Relaxed surfaces of SrSiO3 (C2/c)

Miller indices refer to the conventional cell with roughly a = 12.3 Å, b = 7.1 Å, c = 10.9 Å, beta = 111.6°. A slab's termination, or an adsorbate's site, needn't be the most stable one. Unless it was free, the lattice is the bulk crystal's, which may come from another functional.

A (023) slab (90 O, 30 Si and 30 Sr atoms), relaxed in r2SCAN with the first 81 atoms held:
150
Lattice="12.3456 0 0 2.1615 14.7528 0 0 0 30.3094" pbc="T T F"
Si 1.62 10.659 11.907
O 5.194 4.966 12.206
O 1.202 4.785 12.312
O 3.846 2.736 12.397
O 6.494 2.711 12.37
O 9.193 4.868 12.379
O 11.319 0.43 12.609
O 5.369 11.84 12.616
Sr 3.237 13.496 12.647
O 7.32 0.251 12.698
O 13.36 11.902 12.702
Sr 11.421 13.453 12.7
O 2.965 0.313 12.784
O 9.361 11.723 12.791
Sr 7.259 13.409 12.753
O 11.487 7.285 13.021
O 1.84 9.441 13.03
O 4.489 9.416 13.003
O 7.132 7.368 13.088
O 3.14 7.186 13.194
Si 3.625 1.545 13.548
Si 6.715 1.493 13.493
Si 3.164 8.69 13.714
Sr 3.091 4.832 13.887
Sr 7.254 4.776 13.927
O 9.337 8.497 13.896
O 5.17 1.055 13.959
Sr 11.416 4.72 13.968
Si 11.343 0.862 14.14
Si 10.882 8.007 14.307
Si 7.792 8.059 14.362
O 11.367 2.365 14.66
O 0.321 0.11 14.825
O 7.375 2.184 14.767
O 3.02 2.267 14.834
O 10.018 0.136 14.851
O 11.542 9.239 15.07
Sr 9.41 10.896 15.101
O 7.307 12.582 15.064
O 3.188 9.122 15.245
O 7.187 9.301 15.157
Sr 13.431 10.808 15.208
Sr 5.248 10.852 15.155
O 3.309 12.403 15.152
O 11.299 12.465 15.239
O 5.314 4.684 15.475
O 0.959 4.767 15.542
O 8.013 6.841 15.485
O 10.661 6.816 15.458
O 9.313 4.586 15.649
Si 2.703 13.645 15.947
Si 11.959 13.697 16.002
Si 9.337 6.089 16.169
Sr 9.264 2.231 16.342
Sr 5.243 2.119 16.422
Sr 1.081 2.175 16.382
O 3.164 5.897 16.351
O 13.504 13.207 16.413
Si 7.331 13.014 16.595
Si 4.709 5.406 16.762
Si 1.62 5.458 16.817
O 7.356 14.518 17.115
O 3.364 14.336 17.222
O 6.007 12.288 17.306
O 8.656 12.263 17.279
O 11.354 14.419 17.289
O 5.369 6.639 17.525
O 13.48 9.981 17.519
O 1.014 6.701 17.612
Sr 3.237 8.295 17.556
Sr 11.421 8.251 17.609
O 9.481 9.802 17.607
O 9.361 6.522 17.7
Sr 7.259 8.208 17.663
O 5.126 9.864 17.694
O 11.487 2.084 17.93
O 1.84 4.24 17.939
O 4.489 4.215 17.913
O 7.132 2.167 17.997
O 3.14 1.985 18.104
Si 8.876 11.045 18.402
O 11.37 6.036 7.62
O 11.398 12.383 8.217
O 6.381 13.855 8.807
O 9.199 13.891 9.002
Si 11.41 6.135 9.147
Sr 11.429 10.124 9.131
Si 10.752 13.308 9.306
Si 7.678 13.655 9.677
O 12.708 5.331 9.941
O 11.456 7.623 9.877
Sr 3.44 1.278 9.973
O 10.063 5.485 10
O 11.523 14.578 9.985
O 5.17 3.039 10.133
Sr 7.321 1.446 10.214
Sr 11.101 1.461 10.32
O 1.119 2.679 10.414
O 9.192 2.935 10.4
O 7.932 12.235 10.575
O 10.563 12.264 10.628
O 5.366 9.686 10.685
O 9.422 9.912 10.713
O 13.196 9.928 10.736
O 5.381 0.084 10.813
Si 12.92 4.075 10.997
Si 9.829 4.247 11.044
Si 9.249 11.425 11.199
Sr 9.497 7.588 11.337
Sr 13.3 7.396 11.427
O 11.352 3.71 11.516
O 3.162 11.155 11.501
Sr 5.268 7.439 11.601
Si 5.168 3.454 11.657
Si 4.725 10.598 11.79
Si 5.8 11.099 18.458
Sr 5.28 14.367 18.519
Si 3.148 3.492 18.623
O 9.359 3.234 18.847
Sr 9.532 14.322 18.752
Sr 13.366 14.252 18.781
O 7.324 10.577 18.857
Si 13.535 10.338 19.066
Si 10.898 2.722 19.274
Si 7.801 2.823 19.312
O 9.601 11.787 19.603
O 5.078 11.916 19.646
O 2.494 9.501 19.695
O 12.203 9.621 19.715
O 13.68 11.817 19.725
O 11.555 4.046 19.899
O 7.246 4.208 19.935
Sr 9.603 5.505 19.878
Sr 5.107 5.374 20.049
Sr 1.068 5.599 20.041
O 3.179 3.925 20.15
O 3.323 7.042 20.149
O 10.67 1.49 20.35
O 11.236 7.252 20.281
O 11.453 14.059 20.277
O 8.015 1.581 20.388
Si 2.706 8.318 20.908
Si 11.956 8.519 20.991
Si 9.323 0.736 21.103
Sr 3.44 11.266 21.174
Sr 11.312 11.72 21.166
O 13.496 7.911 21.307
O 3.532 9.114 21.994
O 11.333 9.436 22.103
O 9.357 0.622 22.637

A (001) slab (72 O, 24 Si and 24 Sr atoms), relaxed in r2SCAN:
120
Lattice="7.1339 0 0 0.0367 12.3774 0 0 0 35.6712" pbc="T T F"
Sr 3.418 4.042 8.089
Sr 5.97 7.841 8.463
O 4.828 2.167 8.646
O 1.354 4.338 8.804
O 1.027 7.981 8.911
O 5.185 10.021 8.906
Sr 5.887 12.328 8.893
O 1.003 0.155 8.971
O 4.497 6.01 8.956
O 3.324 11.495 10.03
Si 5.244 2.533 10.155
Si 0.627 4.261 10.198
Si 1.573 8.676 10.217
O 3.236 8.799 10.209
Si 4.215 10.107 10.188
Si 1.68 11.78 10.202
O 6.829 2.896 10.277
O 6.637 5.499 10.33
O 1.027 10.249 10.307
Si 4.993 5.514 10.401
O 4.43 3.936 10.521
O 5.051 1.376 11.229
O 1.41 4.255 11.601
O 4.954 10.193 11.611
O 1.4 0.02 11.68
O 1.215 8.081 11.673
O 4.62 6.221 11.772
Sr 0.156 1.96 12.675
Sr 0.075 10.201 12.746
Sr 3.791 12.28 12.721
Sr 0.143 6.201 12.783
Sr 3.603 8.197 12.81
Sr 3.455 4.146 12.897
O 2.581 2.091 13.847
O 6.041 3.904 13.826
O 2.567 10.145 13.846
O 6.1 8.313 13.91
O 5.971 12.322 13.889
O 2.273 6.135 14.034
O 0.565 1.263 15.28
Si 2.22 1.467 15.271
Si 5.74 4.546 15.257
O 4.084 4.8 15.341
O 6.377 6.094 15.264
Si 5.757 7.646 15.312
Si 2.231 10.765 15.273
O 0.576 10.99 15.304
O 2.887 12.301 15.285
Si 6.704 12.325 15.304
Si 3.075 6.133 15.41
O 4.099 7.447 15.353
O 2.601 2.121 16.672
O 6.147 3.912 16.661
O 6.164 8.249 16.728
O 2.614 10.105 16.671
O 5.982 12.337 16.726
O 2.401 6.123 16.852
Sr 0.14 2.067 17.807
Sr 0.129 6.095 17.85
Sr 0.172 10.144 17.796
Sr 3.762 12.315 17.821
Sr 3.715 3.965 17.864
Sr 3.719 8.266 17.875
O 1.491 12.287 18.819
O 5.043 6.073 18.946
O 4.861 10.16 18.943
O 4.842 2.121 19.01
O 1.254 3.912 18.999
O 1.277 8.304 19
O 6.905 1.232 20.33
O 6.927 10.963 20.318
Si 0.817 12.277 20.261
Si 5.249 1.486 20.414
Si 1.635 4.565 20.4
O 3.29 4.77 20.391
O 1.005 6.109 20.386
Si 4.321 6.085 20.368
O 3.315 7.42 20.367
Si 1.661 7.645 20.398
Si 5.268 10.764 20.359
O 4.648 12.316 20.407
O 1.619 12.275 21.638
O 4.948 2.129 21.845
O 1.274 3.942 21.824
O 5.055 6.087 21.782
O 1.324 8.264 21.825
O 4.925 10.097 21.761
Sr 0.4 1.886 22.774
Sr 3.817 8.208 22.925
Sr 0.289 10.213 22.861
Sr 3.749 12.209 22.888
Sr 3.699 4.073 22.996
Sr 0.1 6.13 22.95
O 6.405 12.189 23.899
O 2.454 6.013 23.991
O 2.676 10.329 23.998
O 2.445 1.778 24.071
O 6.072 8.216 24.06
O 5.938 4.656 24.442
O 6.559 2.096 25.15
O 4.351 0.534 25.341
Si 5.996 0.518 25.271
O 4.16 3.137 25.394
O 2.864 8.161 25.364
Si 3.228 1.772 25.474
Si 5.745 3.499 25.516
Si 2.212 6.63 25.469
Si 6.811 8.303 25.484
O 0.656 9.611 25.462
Si 2.318 9.734 25.455
O 0.568 6.915 25.642
O 6.492 0.022 26.715
O 2.852 5.878 26.7
Sr 5.139 6.082 26.778
O 5.841 8.389 26.765
O 2.864 10.429 26.76
O 2.501 1.694 26.867
O 6.161 3.866 27.025
Sr 5.055 10.569 27.208
Sr 0.437 1.99 27.582

A (311) slab (72 O, 24 Si and 24 Sr atoms), relaxed in r2SCAN:
120
Lattice="12.3774 0 0 4.1988 12.3355 0 0 0 26.9103" pbc="T T F"
O 5.62 2.233 7.826
O 13.191 2.962 7.882
O 7.739 3.779 7.943
O 4.932 7.062 7.934
O 13.442 7.261 8.022
Si 7.225 2.319 8.057
O 3.063 1.415 8.22
O 7.985 1.028 8.448
O 9.266 9.596 8.643
Si 1.498 1.859 8.755
Si 4.532 1.569 8.887
O 5.288 9.627 8.936
Sr 13.421 5.153 9.042
Sr 11.324 11.057 9.001
Sr 5.328 5.16 9.146
Si 4.737 8.109 9.113
O 13.392 9.84 9.062
Sr 7.136 11.061 9.055
O 0.845 0.457 9.225
Sr 9.294 5.129 9.198
Si 13.806 8.263 9.201
Sr 15.651 10.93 9.197
O 5.056 0.21 9.502
O 3.111 8.419 9.47
Si 9.28 8.834 10.027
O 4.468 2.729 10.063
O 1.845 2.629 10.232
O 9.277 7.244 10.22
O 11.425 4.726 10.529
O 5.255 7.356 10.49
O 3.145 4.906 10.591
O 13.372 7.512 10.602
O 7.204 4.855 10.694
Si 3.152 3.344 10.93
O 7.977 9.403 10.908
O 10.608 9.392 10.881
O 9.296 3.429 11.236
O 15.391 11.61 11.559
O 11.515 11.734 11.643
Si 10.852 3.831 11.719
O 7.128 11.751 11.688
Si 7.774 3.868 11.807
Sr 3.122 7.175 11.848
Sr 1.006 0.909 11.882
Sr 7.128 7.181 12.004
Sr 11.509 7.19 12.012
Sr 9.155 0.89 12.077
Sr 5.149 0.975 12.087
Si 7.783 10.399 12.232
Si 10.86 10.381 12.198
O 7.096 2.509 12.277
O 11.481 2.481 12.297
O 3.246 2.729 12.395
O 9.33 10.781 12.734
O 10.665 4.824 13.044
Si 15.468 10.867 12.979
O 8.036 4.779 13.165
O 15.504 9.299 13.198
O 11.531 9.478 13.313
O 7.138 9.482 13.353
O 5.324 6.812 13.557
O 13.309 6.816 13.598
O 9.336 6.995 13.712
O 4.426 11.515 13.745
Si 9.371 5.427 13.932
O 14.174 11.47 13.866
O 3.132 5.514 14.177
O 5.018 1.23 14.515
O 1.167 1.45 14.634
O 9.159 1.478 14.613
Si 4.679 5.895 14.678
Si 13.979 5.913 14.713
Sr 3.115 2.983 14.823
Sr 11.485 3.069 14.833
Sr 5.334 9.113 14.906
Sr 13.33 9.104 14.899
Sr 7.257 3.05 15.028
Si 0.49 0.09 15.104
Sr 9.34 9.119 15.062
Si 9.789 0.128 15.192
O 5.334 4.543 15.223
O 13.325 4.56 15.268
O 9.448 4.684 15.351
O 11.345 0.53 15.675
Si 5.111 0.615 15.981
O 4.485 6.891 16.003
O 14.232 6.902 16.029
O 5.258 11.439 16.216
O 11.467 8.782 16.309
O 9.317 11.389 16.32
O 7.207 8.938 16.421
O 13.414 11.568 16.382
O 6.419 1.33 16.679
O 3.185 9.05 16.69
O 3.795 1.23 16.847
Si 3.182 7.46 16.883
O 3.207 3.749 17.408
O 9.351 7.875 17.441
O 7.418 3.502 17.685
Sr 9.189 5.365 17.714
Si 11.033 8.031 17.709
Sr 15.545 11.165 17.713
O 11.448 6.454 17.848
Si 7.725 8.185 17.797
Sr 7.134 11.134 17.764
Sr 5.326 5.234 17.855
Sr 13.515 5.237 17.91
Sr 11.418 11.141 17.869
Si 3.731 2.39 18.023
O 7.174 6.667 17.974
Si 6.765 2.1 18.156
O 3.196 6.698 18.267
O 12.655 2.93 18.462
O 5.201 2.543 18.69
Si 1.038 1.64 18.853
O 11.397 9.033 18.889
O 0.524 0.18 18.968
O 7.449 0.997 19.028
O 7.53 9.232 18.976
O 2.643 1.725 19.084
